Relaxed structures: In0.1875Al0.125Ga0.6875As0.125P0.875/GaAs0.125P0.875 on GaAs(001)

Each layer is strained to the substrate's lattice, and an alloy is one quasirandom cell.

Bulk In0.1875Al0.125Ga0.6875As0.125P0.875, strained in its (001) plane (2 Al, 2 As, 11 Ga, 3 In and 14 P atoms), relaxed in r2SCAN+rVV10:
32
Lattice="7.9917 0 0 0 7.9917 0 0 0 10.8958" pbc="T T T"
Al 4.02 0.019 0.681
Ga 0.018 4.012 0.728
Ga 3.985 3.986 0.704
In 7.962 7.966 0.707
P 5.976 4.007 2.031
P 2.019 3.988 2.053
P 5.887 7.99 2.144
As 2.095 0.006 2.162
Ga 5.956 2.04 3.405
Ga 2.02 2.074 3.441
Al 5.959 5.963 3.417
Ga 2.033 5.916 3.454
P -0.001 2.098 4.675
P 7.985 5.89 4.698
P 3.982 2.02 4.777
P 4.003 5.975 4.798
In 0.021 0.014 6.105
Ga 3.976 0.01 6.105
Ga 0.012 3.977 6.103
Ga 3.988 3.989 6.103
P 5.979 3.912 7.371
P 5.891 0.09 7.477
P 2.022 3.997 7.454
P 2.1 7.979 7.561
Ga 2.074 2.025 8.816
Ga 5.915 2.042 8.799
In 5.963 5.956 8.842
Ga 2.042 5.953 8.857
As 7.984 2.091 10.117
P 4.002 2.023 10.229
P 0.096 5.887 10.201
P 3.912 5.981 10.315

A superlattice of the two layers (4 Al, 7 As, 40 Ga, 4 In and 41 P atoms), relaxed in r2SCAN:
96
Lattice="7.9917 0 0 0 7.9917 0 0 0 32.2209" pbc="T T T"
Ga 4.013 4.044 0.742
Ga 7.973 4.002 0.728
Al 4.047 7.941 0.735
In 7.944 7.988 0.688
P 2.006 4.015 2.041
P 5.983 4.011 2.082
As 2.079 7.975 2.152
P 5.908 7.984 2.187
Ga 5.956 2.038 3.436
Ga 2.024 2.077 3.419
Ga 2.011 5.917 3.473
Al 5.975 5.964 3.458
P 0.013 2.097 4.684
P 7.987 5.89 4.742
P 3.972 2.018 4.783
P 3.995 5.975 4.805
In 0.026 0.021 6.131
Ga 3.971 0.009 6.115
Ga 0.017 3.969 6.124
Ga 3.985 3.988 6.11
P 5.976 3.91 7.383
P 5.886 0.09 7.491
P 2.026 3.995 7.471
P 2.106 7.979 7.582
Ga 2.08 2.027 8.83
Ga 5.911 2.043 8.812
Ga 2.047 5.95 8.873
In 5.962 5.954 8.86
As 7.987 2.09 10.123
P 4.001 2.026 10.247
P 0.101 5.888 10.213
P 3.91 5.973 10.339
Al 4.019 0.022 11.585
Ga 0.026 4.009 11.629
Ga 3.979 3.979 11.636
In 7.971 7.97 11.615
P 5.996 4.003 12.934
P 5.885 0.002 13.035
P 2.002 3.981 12.993
As 2.103 0.017 13.073
Ga 5.977 2.037 14.301
Al 5.965 5.968 14.298
Ga 2.006 2.061 14.393
Ga 2.023 5.933 14.367
P 7.963 2.018 15.643
P 7.97 5.976 15.607
P 4.019 2.037 15.678
P 4.016 5.954 15.676
Ga 4.045 0.001 16.941
Ga 7.942 7.979 16.914
Ga 4.01 3.995 17.03
Ga 7.971 4.011 16.971
P 1.978 4.004 18.298
P 6.01 4.005 18.327
As 1.986 7.985 18.28
P 6.006 7.983 18.294
Ga 1.945 2.041 19.626
Ga 6.043 1.996 19.608
Ga 6 5.996 19.642
Ga 1.99 5.952 19.663
As 3.998 2.002 20.964
P 7.987 2.002 20.977
P 3.999 5.988 20.965
P 7.987 5.989 20.974
Ga 4 4.039 22.324
Ga 7.986 4 22.296
Ga 3.993 7.946 22.315
Ga 0.002 7.988 22.284
P 1.992 4.003 23.621
P 5.999 4.003 23.618
P 1.99 7.983 23.614
P 6.001 7.984 23.611
Ga 1.997 1.992 24.925
Ga 5.994 2 24.917
Ga 1.989 5.999 24.938
Ga 6.001 5.991 24.927
P 4.001 1.993 26.233
P 7.986 1.999 26.242
P 4.001 5.998 26.236
P 7.985 5.992 26.245
Ga 3.994 3.994 27.54
Ga 7.948 7.986 27.547
Ga 4.04 0.001 27.556
Ga 0.001 4.002 27.56
P 5.981 4 28.848
P 2.01 4.003 28.87
As 1.99 7.988 28.916
P 6.002 7.988 28.91
Ga 6.018 2.033 30.181
Ga 1.969 2.065 30.235
Ga 5.982 5.958 30.207
Ga 2.01 5.931 30.264
P 7.972 2.111 31.522
P 7.973 5.882 31.515
As 4.011 2.006 31.602
P 4.017 5.983 31.587
